Relaxed structures from a DFT study of an adlayer of CN on Al-terminated RuAl(100)

They can include metastable forms and reference structures, such as a clean host or a free molecule. Learned potentials proposed many of the starting structures, and made any amorphous part.

A slab (Al48C11N11Ru36), relaxed in rev-vdW-DF2 with the first 48 atoms held:
106
Lattice="10.7907 0 0 -4.1503 9.9606 0 0 0 25" pbc="T T F"
Al 0 0 6
Al 4.15 0.83 6
Al 8.3 1.66 6
Al 1.66 2.49 6
Al 5.81 3.32 6
Al -0.83 4.15 6
Al 3.32 4.98 6
Al 7.471 5.81 6
Al 0.83 6.64 6
Al 4.98 7.471 6
Al -1.66 8.3 6
Al 2.49 9.131 6
Ru 2.075 0.415 7.496
Ru 6.225 1.245 7.496
Ru -0.415 2.075 7.496
Ru 3.735 2.905 7.496
Ru 7.886 3.735 7.496
Ru 1.245 4.565 7.496
Ru 5.395 5.395 7.496
Ru -1.245 6.225 7.496
Ru 2.905 7.056 7.496
Ru 7.055 7.886 7.496
Ru 0.415 8.716 7.496
Ru 4.565 9.546 7.496
Al 0 0 8.993
Al 4.15 0.83 8.993
Al 8.3 1.66 8.993
Al 1.66 2.49 8.993
Al 5.81 3.32 8.993
Al -0.83 4.15 8.993
Al 3.32 4.98 8.993
Al 7.471 5.81 8.993
Al 0.83 6.64 8.993
Al 4.98 7.471 8.993
Al -1.66 8.3 8.993
Al 2.49 9.131 8.993
Ru 2.075 0.415 10.489
Ru 6.225 1.245 10.489
Ru -0.415 2.075 10.489
Ru 3.735 2.905 10.489
Ru 7.886 3.735 10.489
Ru 1.245 4.565 10.489
Ru 5.395 5.395 10.489
Ru -1.245 6.225 10.489
Ru 2.905 7.056 10.489
Ru 7.055 7.886 10.489
Ru 0.415 8.716 10.489
Ru 4.565 9.546 10.489
Al 4.142 0.847 11.931
Al 5.798 3.292 11.893
Al 7.493 5.833 11.896
Al -1.681 8.299 11.935
Al 10.747 0.029 12.045
Al 8.348 1.618 12.004
Al 1.612 2.521 12.044
Al -0.772 4.129 12.007
Al 3.229 4.977 12.006
Al 0.872 6.601 12.021
Al 4.951 7.558 12.008
Al 2.546 9.102 12.019
Ru 5.392 5.4 13.33
Ru 6.199 1.285 13.428
Ru 7.859 3.751 13.381
Ru -1.301 6.236 13.445
Ru 0.389 8.735 13.414
Ru 2.089 0.409 13.519
Ru 3.729 2.923 13.551
Ru 7.037 7.885 13.565
Ru -0.433 2.083 13.661
Ru 1.23 4.574 13.718
Ru 2.962 7.02 13.658
Ru 4.557 9.564 13.721
Al 5.842 3.336 14.814
Al 7.46 5.765 14.841
Al 0.627 6.774 14.825
Al 2.293 9.26 14.822
Al 4.21 0.793 14.899
Al 8.112 1.792 14.863
Al -1.022 4.267 14.862
C 4.643 5.923 14.866
Al -1.606 8.263 14.907
C 1.722 0.684 15.287
C 3.359 3.21 15.318
C 6.659 8.165 15.33
Al 10.191 0.483 15.813
Al 1.035 2.921 15.789
N 4.005 6.364 15.877
Al 2.435 5.306 15.976
Al 4.382 8.216 15.984
N 1.172 1.071 16.344
N 2.843 3.516 16.424
N 6.191 8.556 16.431
C 6.396 4.353 16.53
C 4.488 0.992 16.833
C 8.494 1.561 16.846
C -0.635 4.014 16.837
N 7.032 5.32 16.769
C 0.949 6.614 16.836
C 2.574 9.041 16.835
C -1.559 8.153 16.862
N 9.227 1.077 17.633
N 0.11 3.559 17.63
N 1.635 6.108 17.655
N 3.319 8.631 17.656
N 4.912 1.216 17.898
N -1.431 7.934 18.002

A slab (Al48C11N11Ru36), relaxed in rev-vdW-DF2 with the first 48 atoms held:
106
Lattice="10.7907 0 0 -4.1503 9.9606 0 0 0 25" pbc="T T F"
Al 0 0 6
Al 4.15 0.83 6
Al 8.3 1.66 6
Al 1.66 2.49 6
Al 5.81 3.32 6
Al -0.83 4.15 6
Al 3.32 4.98 6
Al 7.471 5.81 6
Al 0.83 6.64 6
Al 4.98 7.471 6
Al -1.66 8.3 6
Al 2.49 9.131 6
Ru 2.075 0.415 7.496
Ru 6.225 1.245 7.496
Ru -0.415 2.075 7.496
Ru 3.735 2.905 7.496
Ru 7.886 3.735 7.496
Ru 1.245 4.565 7.496
Ru 5.395 5.395 7.496
Ru -1.245 6.225 7.496
Ru 2.905 7.056 7.496
Ru 7.055 7.886 7.496
Ru 0.415 8.716 7.496
Ru 4.565 9.546 7.496
Al 0 0 8.993
Al 4.15 0.83 8.993
Al 8.3 1.66 8.993
Al 1.66 2.49 8.993
Al 5.81 3.32 8.993
Al -0.83 4.15 8.993
Al 3.32 4.98 8.993
Al 7.471 5.81 8.993
Al 0.83 6.64 8.993
Al 4.98 7.471 8.993
Al -1.66 8.3 8.993
Al 2.49 9.131 8.993
Ru 2.075 0.415 10.489
Ru 6.225 1.245 10.489
Ru -0.415 2.075 10.489
Ru 3.735 2.905 10.489
Ru 7.886 3.735 10.489
Ru 1.245 4.565 10.489
Ru 5.395 5.395 10.489
Ru -1.245 6.225 10.489
Ru 2.905 7.056 10.489
Ru 7.055 7.886 10.489
Ru 0.415 8.716 10.489
Ru 4.565 9.546 10.489
Al 4.171 0.853 11.913
Al 7.472 5.827 11.944
Al -1.661 8.27 11.894
Al 10.702 0.001 11.998
Al 8.346 1.616 12.02
Al 1.651 2.556 11.992
Al 5.778 3.33 11.959
Al -0.814 4.119 11.99
Al 3.288 5.009 12.019
Al 0.881 6.589 12.004
Al 4.962 7.475 12.012
Al 2.522 9.148 11.964
Ru 2.067 0.41 13.335
Ru 6.178 1.251 13.434
Ru 7.857 3.756 13.419
Ru 0.401 8.69 13.397
Ru -1.24 6.273 13.455
Ru 7.048 7.904 13.529
Ru -0.361 2.027 13.635
Ru 3.72 2.908 13.63
Ru 1.163 4.516 13.642
Ru 5.413 5.394 13.6
Ru 2.931 7.185 13.601
Ru 4.538 9.519 13.69
Al 4.141 0.741 14.818
C 1.24 0.939 14.833
Al 8.128 1.772 14.798
Al -1.04 4.268 14.845
Al -1.623 8.304 14.85
Al 5.916 3.243 14.926
Al 3.112 5.108 14.865
Al 7.566 5.805 14.919
Al 0.78 6.669 14.94
Al 2.302 9.281 14.895
C 6.48 8.113 15.238
C 5.105 5.536 15.438
C 3.343 2.915 15.489
N 0.571 1.392 15.818
Al 9.857 0.245 15.983
Al 1.108 3.262 16.033
Al 4.083 7.606 16.031
N 5.869 8.354 16.317
N 4.389 5.761 16.433
C -0.772 9.819 16.523
N 2.88 3.058 16.611
C 8.419 1.593 16.82
N -1.503 8.921 16.754
C 5.892 2.929 16.862
C -0.744 4.056 16.854
C 7.65 5.823 16.87
C 0.711 6.691 16.896
C 2.568 8.997 16.908
N 9.063 1.04 17.644
N 0.005 3.637 17.665
N 3.258 8.42 17.673
N 5.905 2.472 17.937
N 7.803 5.786 18.027
N 0.66 6.696 18.062

A slab (Al48C12N12Ru36), relaxed in rev-vdW-DF2 with the first 48 atoms held:
108
Lattice="10.7907 0 0 -4.1503 9.9606 0 0 0 25" pbc="T T F"
Al 0 0 6
Al 4.15 0.83 6
Al 8.3 1.66 6
Al 1.66 2.49 6
Al 5.81 3.32 6
Al -0.83 4.15 6
Al 3.32 4.98 6
Al 7.471 5.81 6
Al 0.83 6.64 6
Al 4.98 7.471 6
Al -1.66 8.3 6
Al 2.49 9.131 6
Ru 2.075 0.415 7.496
Ru 6.225 1.245 7.496
Ru -0.415 2.075 7.496
Ru 3.735 2.905 7.496
Ru 7.886 3.735 7.496
Ru 1.245 4.565 7.496
Ru 5.395 5.395 7.496
Ru -1.245 6.225 7.496
Ru 2.905 7.056 7.496
Ru 7.055 7.886 7.496
Ru 0.415 8.716 7.496
Ru 4.565 9.546 7.496
Al 0 0 8.993
Al 4.15 0.83 8.993
Al 8.3 1.66 8.993
Al 1.66 2.49 8.993
Al 5.81 3.32 8.993
Al -0.83 4.15 8.993
Al 3.32 4.98 8.993
Al 7.471 5.81 8.993
Al 0.83 6.64 8.993
Al 4.98 7.471 8.993
Al -1.66 8.3 8.993
Al 2.49 9.131 8.993
Ru 2.075 0.415 10.489
Ru 6.225 1.245 10.489
Ru -0.415 2.075 10.489
Ru 3.735 2.905 10.489
Ru 7.886 3.735 10.489
Ru 1.245 4.565 10.489
Ru 5.395 5.395 10.489
Ru -1.245 6.225 10.489
Ru 2.905 7.056 10.489
Ru 7.055 7.886 10.489
Ru 0.415 8.716 10.489
Ru 4.565 9.546 10.489
Al 4.14 0.819 11.937
Al 5.805 3.324 11.886
Al 7.477 5.824 11.937
Al 10.757 0.023 12.015
Al 8.352 1.625 12
Al 1.611 2.468 11.989
Al -0.803 4.149 11.984
Al 3.28 5.008 11.953
Al 0.883 6.605 12.015
Al 4.982 7.524 11.989
Al -1.683 8.316 11.961
Al 2.502 9.106 11.984
Ru 6.215 1.311 13.417
Ru 3.716 2.931 13.429
Ru 7.821 3.72 13.417
Ru 5.364 5.403 13.429
Ru -1.257 6.236 13.432
Ru 0.401 8.723 13.432
Ru 2.076 0.415 13.614
Ru -0.423 2.175 13.626
Ru 1.302 4.514 13.628
Ru 2.975 7.023 13.628
Ru 7.056 7.884 13.613
Ru 4.47 9.514 13.626
Al -1.071 4.3 14.85
Al 0.727 6.709 14.836
Al 2.259 9.296 14.849
Al 10.599 0.128 14.872
Al 4.215 0.887 14.869
Al 8.233 1.706 14.939
Al 5.809 3.321 14.867
C 2.8 3.559 14.859
Al 7.443 5.729 14.869
C 4.432 6.007 14.86
Al -1.534 8.216 14.922
C 1.829 0.681 15.458
C 6.715 8.011 15.457
N 2.14 3.918 15.901
N 3.846 6.477 15.901
Al 0.653 2.659 15.987
Al 4.436 8.335 15.985
N 1.291 0.97 16.529
N 6.241 8.399 16.527
C 4.353 0.954 16.821
C 5.211 3.719 16.785
C 7.432 5.577 16.821
C 8.001 1.86 16.877
C -0.778 4.049 16.862
C 1.025 6.51 16.867
C -1.379 8.112 16.867
C 2.604 9.121 16.862
Al 3.025 5.177 17.035
N 4.49 4.199 17.579
N -0.108 3.509 17.67
N 3.361 8.71 17.669
N 1.619 6.114 17.807
N 4.524 0.998 17.975
N 7.754 2.025 18.007
N 7.455 5.403 17.975
N -1.058 7.898 17.969

A slab (Al48C12N12Ru36), relaxed in rev-vdW-DF2 with the first 48 atoms held:
108
Lattice="10.7907 0 0 -4.1503 9.9606 0 0 0 25" pbc="T T F"
Al 0 0 6
Al 4.15 0.83 6
Al 8.3 1.66 6
Al 1.66 2.49 6
Al 5.81 3.32 6
Al -0.83 4.15 6
Al 3.32 4.98 6
Al 7.471 5.81 6
Al 0.83 6.64 6
Al 4.98 7.471 6
Al -1.66 8.3 6
Al 2.49 9.131 6
Ru 2.075 0.415 7.496
Ru 6.225 1.245 7.496
Ru -0.415 2.075 7.496
Ru 3.735 2.905 7.496
Ru 7.886 3.735 7.496
Ru 1.245 4.565 7.496
Ru 5.395 5.395 7.496
Ru -1.245 6.225 7.496
Ru 2.905 7.056 7.496
Ru 7.055 7.886 7.496
Ru 0.415 8.716 7.496
Ru 4.565 9.546 7.496
Al 0 0 8.993
Al 4.15 0.83 8.993
Al 8.3 1.66 8.993
Al 1.66 2.49 8.993
Al 5.81 3.32 8.993
Al -0.83 4.15 8.993
Al 3.32 4.98 8.993
Al 7.471 5.81 8.993
Al 0.83 6.64 8.993
Al 4.98 7.471 8.993
Al -1.66 8.3 8.993
Al 2.49 9.131 8.993
Ru 2.075 0.415 10.489
Ru 6.225 1.245 10.489
Ru -0.415 2.075 10.489
Ru 3.735 2.905 10.489
Ru 7.886 3.735 10.489
Ru 1.245 4.565 10.489
Ru 5.395 5.395 10.489
Ru -1.245 6.225 10.489
Ru 2.905 7.056 10.489
Ru 7.055 7.886 10.489
Ru 0.415 8.716 10.489
Ru 4.565 9.546 10.489
Al -0.856 4.142 11.869
Al 3.33 5.003 11.948
Al 0.045 0.031 11.966
Al 4.132 0.804 11.992
Al 8.316 1.708 11.961
Al 1.659 2.434 11.963
Al 5.813 3.341 11.967
Al 7.479 5.774 11.966
Al 0.821 6.671 11.984
Al 4.956 7.447 11.95
Al -1.617 8.316 11.986
Al 2.452 9.109 11.979
Ru 6.25 1.292 13.43
Ru 3.671 2.904 13.447
Ru 1.206 4.535 13.406
Ru 7.093 7.877 13.391
Ru 4.575 9.555 13.369
Ru 5.401 5.396 13.494
Ru -0.416 2.139 13.55
Ru -1.25 6.109 13.597
Ru 2.878 7.055 13.713
Ru 0.396 8.715 13.735
Ru 2.056 0.434 13.782
Ru 7.992 3.739 13.95
C -0.723 4.217 14.228
Al 3.431 4.922 14.844
Al 5.088 7.53 14.814
Al 4.269 1.011 14.937
Al 8.328 1.492 14.938
Al 5.702 3.335 14.853
Al 7.288 5.963 14.934
Al -1.797 8.177 14.928
Al 2.6 9.29 14.894
Al 6.507 9.905 14.87
N 0.132 3.572 15.036
Al 0.757 6.468 14.971
Al 1.88 2.937 15.323
C 1.888 0.866 15.648
C 3.047 7.106 15.705
C 0.541 8.701 15.717
C 8.264 3.794 15.843
C 5.775 8.443 16.498
C 7.401 0.241 16.591
C 5.225 2.435 16.625
N 2.808 4.278 16.589
N 1.74 1.509 16.668
N 4.599 1.485 16.934
C 0.416 5.832 16.883
C 6.726 5.909 16.929
N 3.253 7.162 16.879
N 0.718 8.638 16.895
N 6.318 9.413 16.9
N 8.095 1.124 16.962
N 8.63 4.004 16.965
C -1.907 8.011 16.959
C 2.973 4.214 17.773
N -0.107 5.518 17.889
Al -2.001 5.577 17.933
N -1.936 7.487 18.013
N 6.825 5.683 18.088

A slab (Al48C12N12Ru36), relaxed in rev-vdW-DF2 with the first 48 atoms held:
108
Lattice="10.7907 0 0 -4.1503 9.9606 0 0 0 25" pbc="T T F"
Al 0 0 6
Al 4.15 0.83 6
Al 8.3 1.66 6
Al 1.66 2.49 6
Al 5.81 3.32 6
Al -0.83 4.15 6
Al 3.32 4.98 6
Al 7.471 5.81 6
Al 0.83 6.64 6
Al 4.98 7.471 6
Al -1.66 8.3 6
Al 2.49 9.131 6
Ru 2.075 0.415 7.496
Ru 6.225 1.245 7.496
Ru -0.415 2.075 7.496
Ru 3.735 2.905 7.496
Ru 7.886 3.735 7.496
Ru 1.245 4.565 7.496
Ru 5.395 5.395 7.496
Ru -1.245 6.225 7.496
Ru 2.905 7.056 7.496
Ru 7.055 7.886 7.496
Ru 0.415 8.716 7.496
Ru 4.565 9.546 7.496
Al 0 0 8.993
Al 4.15 0.83 8.993
Al 8.3 1.66 8.993
Al 1.66 2.49 8.993
Al 5.81 3.32 8.993
Al -0.83 4.15 8.993
Al 3.32 4.98 8.993
Al 7.471 5.81 8.993
Al 0.83 6.64 8.993
Al 4.98 7.471 8.993
Al -1.66 8.3 8.993
Al 2.49 9.131 8.993
Ru 2.075 0.415 10.489
Ru 6.225 1.245 10.489
Ru -0.415 2.075 10.489
Ru 3.735 2.905 10.489
Ru 7.886 3.735 10.489
Ru 1.245 4.565 10.489
Ru 5.395 5.395 10.489
Ru -1.245 6.225 10.489
Ru 2.905 7.056 10.489
Ru 7.055 7.886 10.489
Ru 0.415 8.716 10.489
Ru 4.565 9.546 10.489
Al 4.141 0.817 11.94
Al 5.804 3.324 11.889
Al 3.281 5.006 11.949
Al 7.48 5.824 11.94
Al 10.758 0.022 12.012
Al 8.349 1.627 12
Al 1.613 2.467 11.985
Al -0.807 4.149 11.981
Al 0.883 6.606 12.019
Al 4.982 7.523 11.985
Al -1.682 8.316 11.958
Al 2.5 9.109 11.982
Ru 6.212 1.312 13.423
Ru 3.712 2.933 13.434
Ru 7.818 3.72 13.42
Ru 5.363 5.407 13.432
Ru -1.25 6.235 13.438
Ru 0.404 8.719 13.441
Ru 2.076 0.42 13.624
Ru -0.424 2.172 13.622
Ru 1.297 4.512 13.606
Ru 2.972 7.027 13.607
Ru 7.051 7.882 13.62
Ru 4.47 9.515 13.625
Al -1.065 4.294 14.845
C 4.406 6.009 14.85
Al 10.595 0.125 14.862
Al 4.221 0.899 14.868
Al 8.232 1.707 14.937
Al 5.802 3.33 14.873
C 2.782 3.575 14.852
Al 7.44 5.719 14.871
Al 0.77 6.68 14.872
Al -1.544 8.222 14.87
Al 2.266 9.291 14.851
C 1.819 0.678 15.466
C 6.711 8.004 15.464
N 2.112 3.928 15.888
N 3.814 6.488 15.882
Al 0.653 2.643 15.975
Al 4.448 8.327 15.971
N 1.287 0.954 16.543
N 6.249 8.377 16.544
N 4.315 0.941 16.715
C 5.173 3.756 16.771
C 7.475 5.611 16.833
N -1.315 8.063 16.772
C 7.935 1.89 16.868
C -0.78 4.019 16.858
C 2.631 9.118 16.866
Al 2.933 5.231 17.041
C 0.783 6.665 17.05
C -0.427 7.473 17.287
N 4.434 4.238 17.545
N -0.129 3.463 17.671
N 3.397 8.721 17.672
C 4.449 0.776 17.879
N 1.579 6.133 17.863
N 7.591 2.094 17.965
N 7.595 5.517 17.99

A slab (Al48C12N12Ru36), relaxed in rev-vdW-DF2 with the first 48 atoms held:
108
Lattice="10.7907 0 0 -4.1503 9.9606 0 0 0 25" pbc="T T F"
Al 0 0 6
Al 4.15 0.83 6
Al 8.3 1.66 6
Al 1.66 2.49 6
Al 5.81 3.32 6
Al -0.83 4.15 6
Al 3.32 4.98 6
Al 7.471 5.81 6
Al 0.83 6.64 6
Al 4.98 7.471 6
Al -1.66 8.3 6
Al 2.49 9.131 6
Ru 2.075 0.415 7.496
Ru 6.225 1.245 7.496
Ru -0.415 2.075 7.496
Ru 3.735 2.905 7.496
Ru 7.886 3.735 7.496
Ru 1.245 4.565 7.496
Ru 5.395 5.395 7.496
Ru -1.245 6.225 7.496
Ru 2.905 7.056 7.496
Ru 7.055 7.886 7.496
Ru 0.415 8.716 7.496
Ru 4.565 9.546 7.496
Al 0 0 8.993
Al 4.15 0.83 8.993
Al 8.3 1.66 8.993
Al 1.66 2.49 8.993
Al 5.81 3.32 8.993
Al -0.83 4.15 8.993
Al 3.32 4.98 8.993
Al 7.471 5.81 8.993
Al 0.83 6.64 8.993
Al 4.98 7.471 8.993
Al -1.66 8.3 8.993
Al 2.49 9.131 8.993
Ru 2.075 0.415 10.489
Ru 6.225 1.245 10.489
Ru -0.415 2.075 10.489
Ru 3.735 2.905 10.489
Ru 7.886 3.735 10.489
Ru 1.245 4.565 10.489
Ru 5.395 5.395 10.489
Ru -1.245 6.225 10.489
Ru 2.905 7.056 10.489
Ru 7.055 7.886 10.489
Ru 0.415 8.716 10.489
Ru 4.565 9.546 10.489
Al 5.801 3.306 11.94
Al 7.464 5.815 11.889
Al 4.942 7.496 11.949
Al -1.651 8.315 11.94
Al 0.003 0.053 11.985
Al 4.128 0.844 11.958
Al 8.311 1.639 11.981
Al 1.628 2.512 12.012
Al -0.781 4.119 12
Al 3.272 4.958 11.985
Al 0.853 6.64 11.982
Al 2.542 9.095 12.019
Ru 6.214 1.246 13.438
Ru 7.873 3.803 13.42
Ru 5.372 5.421 13.432
Ru -1.313 6.212 13.423
Ru 7.021 7.896 13.434
Ru 0.408 8.724 13.441
Ru 2.071 0.412 13.624
Ru -0.508 2.046 13.622
Ru 3.737 2.91 13.622
Ru 1.237 4.665 13.625
Ru 2.957 7.005 13.606
Ru 4.635 9.518 13.606
Al 8.078 1.823 14.845
C 4.448 6.074 14.848
Al 4.268 0.753 14.869
Al 1.47 2.622 14.861
Al 5.883 3.384 14.871
Al -0.899 4.195 14.938
Al 7.458 5.814 14.873
Al 0.595 6.785 14.851
Al -1.697 8.208 14.869
C 6.07 8.508 14.852
Al 2.431 9.172 14.873
C 1.735 0.55 15.467
C 3.494 3.178 15.466
N 3.778 6.436 15.881
N 5.487 8.99 15.889
Al 10.263 0.87 15.974
Al 2.325 5.142 15.971
N 1.275 0.936 16.543
N 2.975 3.463 16.546
N -1.701 8.106 16.715
N 4.501 0.602 16.772
C 5.999 3.389 16.833
C 6.821 6.23 16.771
C 8.443 1.664 16.858
C -1.18 4.397 16.869
C 0.897 6.516 16.866
Al 4.6 7.731 17.041
C 2.45 9.165 17.049
C 5.388 0.011 17.288
N 6.092 6.726 17.546
N 9.207 1.276 17.671
N 1.558 5.962 17.672
C -1.498 8.048 17.88
N 3.247 8.636 17.863
N 6.134 3.308 17.99
N -1.501 4.637 17.966

A slab (Al48C12N12Ru36), relaxed in rev-vdW-DF2 with the first 48 atoms held:
108
Lattice="10.7907 0 0 -4.1503 9.9606 0 0 0 25" pbc="T T F"
Al 0 0 6
Al 4.15 0.83 6
Al 8.3 1.66 6
Al 1.66 2.49 6
Al 5.81 3.32 6
Al -0.83 4.15 6
Al 3.32 4.98 6
Al 7.471 5.81 6
Al 0.83 6.64 6
Al 4.98 7.471 6
Al -1.66 8.3 6
Al 2.49 9.131 6
Ru 2.075 0.415 7.496
Ru 6.225 1.245 7.496
Ru -0.415 2.075 7.496
Ru 3.735 2.905 7.496
Ru 7.886 3.735 7.496
Ru 1.245 4.565 7.496
Ru 5.395 5.395 7.496
Ru -1.245 6.225 7.496
Ru 2.905 7.056 7.496
Ru 7.055 7.886 7.496
Ru 0.415 8.716 7.496
Ru 4.565 9.546 7.496
Al 0 0 8.993
Al 4.15 0.83 8.993
Al 8.3 1.66 8.993
Al 1.66 2.49 8.993
Al 5.81 3.32 8.993
Al -0.83 4.15 8.993
Al 3.32 4.98 8.993
Al 7.471 5.81 8.993
Al 0.83 6.64 8.993
Al 4.98 7.471 8.993
Al -1.66 8.3 8.993
Al 2.49 9.131 8.993
Ru 2.075 0.415 10.489
Ru 6.225 1.245 10.489
Ru -0.415 2.075 10.489
Ru 3.735 2.905 10.489
Ru 7.886 3.735 10.489
Ru 1.245 4.565 10.489
Ru 5.395 5.395 10.489
Ru -1.245 6.225 10.489
Ru 2.905 7.056 10.489
Ru 7.055 7.886 10.489
Ru 0.415 8.716 10.489
Ru 4.565 9.546 10.489
Al 4.178 0.831 11.946
Al 5.814 3.314 11.949
Al -0.815 4.178 11.943
Al 7.442 5.827 11.941
Al -1.681 8.297 11.949
Al 10.776 0.027 11.969
Al 8.315 1.647 11.991
Al 1.685 2.507 11.987
Al 3.269 4.958 12.002
Al 0.857 6.59 12.005
Al 4.982 7.507 11.955
Al 2.475 9.118 11.961
Ru 7.867 3.737 13.425
Ru -1.305 6.219 13.422
Ru 0.41 8.707 13.436
Ru 2.094 0.4 13.531
Ru -0.335 2.223 13.515
Ru 3.767 2.882 13.543
Ru 5.33 5.485 13.491
Ru 4.49 9.538 13.462
Ru 2.958 6.996 13.607
Ru 7.014 7.907 13.597
Ru 6.229 1.272 13.672
Ru 1.232 4.534 13.688
Al 10.594 0.138 14.758
Al 0.624 6.711 14.814
Al 2.397 9.08 14.848
Al 8.44 1.738 14.873
Al 5.847 3.625 14.907
Al -1.02 4.294 14.887
Al 7.488 5.77 14.896
C 4.462 6.245 14.944
Al -1.592 8.197 14.896
Al 4.136 0.68 14.973
C 3.329 3.11 15.296
C 1.776 0.595 15.361
C 6.54 8.009 15.427
C 6.228 1.711 15.556
Al 0.901 2.744 15.916
Al 2.518 5.291 15.929
N 3.963 6.574 16.087
N 1.063 0.875 16.338
N 2.7 3.436 16.342
N 6.149 2.451 16.515
N 6.224 8.098 16.594
C 8.773 0.96 16.742
C 6.998 5.416 16.781
C 0.873 6.383 16.81
C -1.607 7.9 16.834
C 4.062 0.577 16.933
C -0.77 3.873 16.864
C 2.318 8.9 16.883
Al 4.497 8.161 17.167
N 8.949 0.124 17.551
N 1.533 5.851 17.634
N -0.126 3.272 17.651
N 6.428 5.235 17.785
N -1.541 7.464 17.915
N 2.755 8.458 17.889
N 4.09 0.509 18.097

A slab (Al48C12N12Ru36), relaxed in rev-vdW-DF2 with the first 48 atoms held:
108
Lattice="10.7907 0 0 -4.1503 9.9606 0 0 0 25" pbc="T T F"
Al 0 0 6
Al 4.15 0.83 6
Al 8.3 1.66 6
Al 1.66 2.49 6
Al 5.81 3.32 6
Al -0.83 4.15 6
Al 3.32 4.98 6
Al 7.471 5.81 6
Al 0.83 6.64 6
Al 4.98 7.471 6
Al -1.66 8.3 6
Al 2.49 9.131 6
Ru 2.075 0.415 7.496
Ru 6.225 1.245 7.496
Ru -0.415 2.075 7.496
Ru 3.735 2.905 7.496
Ru 7.886 3.735 7.496
Ru 1.245 4.565 7.496
Ru 5.395 5.395 7.496
Ru -1.245 6.225 7.496
Ru 2.905 7.056 7.496
Ru 7.055 7.886 7.496
Ru 0.415 8.716 7.496
Ru 4.565 9.546 7.496
Al 0 0 8.993
Al 4.15 0.83 8.993
Al 8.3 1.66 8.993
Al 1.66 2.49 8.993
Al 5.81 3.32 8.993
Al -0.83 4.15 8.993
Al 3.32 4.98 8.993
Al 7.471 5.81 8.993
Al 0.83 6.64 8.993
Al 4.98 7.471 8.993
Al -1.66 8.3 8.993
Al 2.49 9.131 8.993
Ru 2.075 0.415 10.489
Ru 6.225 1.245 10.489
Ru -0.415 2.075 10.489
Ru 3.735 2.905 10.489
Ru 7.886 3.735 10.489
Ru 1.245 4.565 10.489
Ru 5.395 5.395 10.489
Ru -1.245 6.225 10.489
Ru 2.905 7.056 10.489
Ru 7.055 7.886 10.489
Ru 0.415 8.716 10.489
Ru 4.565 9.546 10.489
Al 5.809 3.312 11.941
Al 7.455 5.814 11.892
Al 4.943 7.49 11.945
Al -1.653 8.322 11.939
Al 0.005 0.056 11.988
Al 4.127 0.84 11.958
Al 8.314 1.644 11.985
Al 1.627 2.51 12.011
Al -0.782 4.111 12.004
Al 3.276 4.957 11.978
Al 0.849 6.638 11.976
Al 2.536 9.097 12.014
Ru 6.218 1.246 13.44
Ru 7.872 3.804 13.431
Ru 5.36 5.424 13.449
Ru -1.317 6.211 13.416
Ru 7.016 7.9 13.436
Ru 0.406 8.722 13.44
Ru -0.503 2.035 13.647
Ru 3.747 2.91 13.598
Ru 1.237 4.66 13.606
Ru 2.957 6.993 13.594
Ru 4.619 9.511 13.595
Ru 2.065 0.423 13.65
Al 0.63 6.749 14.823
Al -1.702 8.211 14.844
C 6.013 8.487 14.834
Al 4.267 0.76 14.858
Al 8.077 1.823 14.851
Al 1.478 2.625 14.861
Al 5.879 3.388 14.883
Al -0.894 4.194 14.941
Al 7.443 5.826 14.855
C 4.4 6.049 14.869
Al 2.423 9.165 14.872
C 3.478 3.138 15.434
C 1.698 0.484 15.504
N 5.427 8.941 15.882
Al 10.248 0.815 15.973
N 3.786 6.355 15.953
Al 2.273 5.118 16.115
N 2.871 3.351 16.491
N 1.231 0.7 16.617
N 6.983 6.213 16.702
N 4.493 0.615 16.766
C 5.93 3.396 16.85
N -1.527 8.021 16.764
C 8.433 1.641 16.864
C -1.184 4.341 16.883
C 0.574 6.656 16.94
Al 4.546 7.71 17.06
C 2.429 9.161 17.063
C 5.377 0.025 17.29
C -0.597 7.461 17.262
C 6.217 6.703 17.433
N 1.395 5.937 17.553
N 9.177 1.223 17.68
N 3.201 8.617 17.892
N 5.996 3.363 18.014
N -1.482 4.549 17.993
